Relaxed structures from a DFT study of a free-standing (0001) film of 4 cation layers cut from wurtzite (P63mc) ZnO; bare, faces named by its polarization as cut

They can include metastable forms, forms that only their symmetry keeps from distorting, and reference structures, such as a clean host or a free molecule. Many lattices were held, and may come from another functional. Learned potentials proposed many of the starting structures, and made any amorphous part.

A film (4 O and 4 Zn atoms), relaxed in r2SCAN+rVV10:
8
Lattice="3.2307 0 0 1.6153 2.7978 0 0 0 21.3" pbc="T T F"
O 3.205 1.895 7.019
Zn 1.59 0.962 7.072
O 1.6 0.955 9.446
Zn 3.215 1.888 9.431
Zn 1.61 0.94 11.866
O 3.225 1.872 11.851
Zn 3.231 1.866 14.228
O 1.616 0.933 14.281
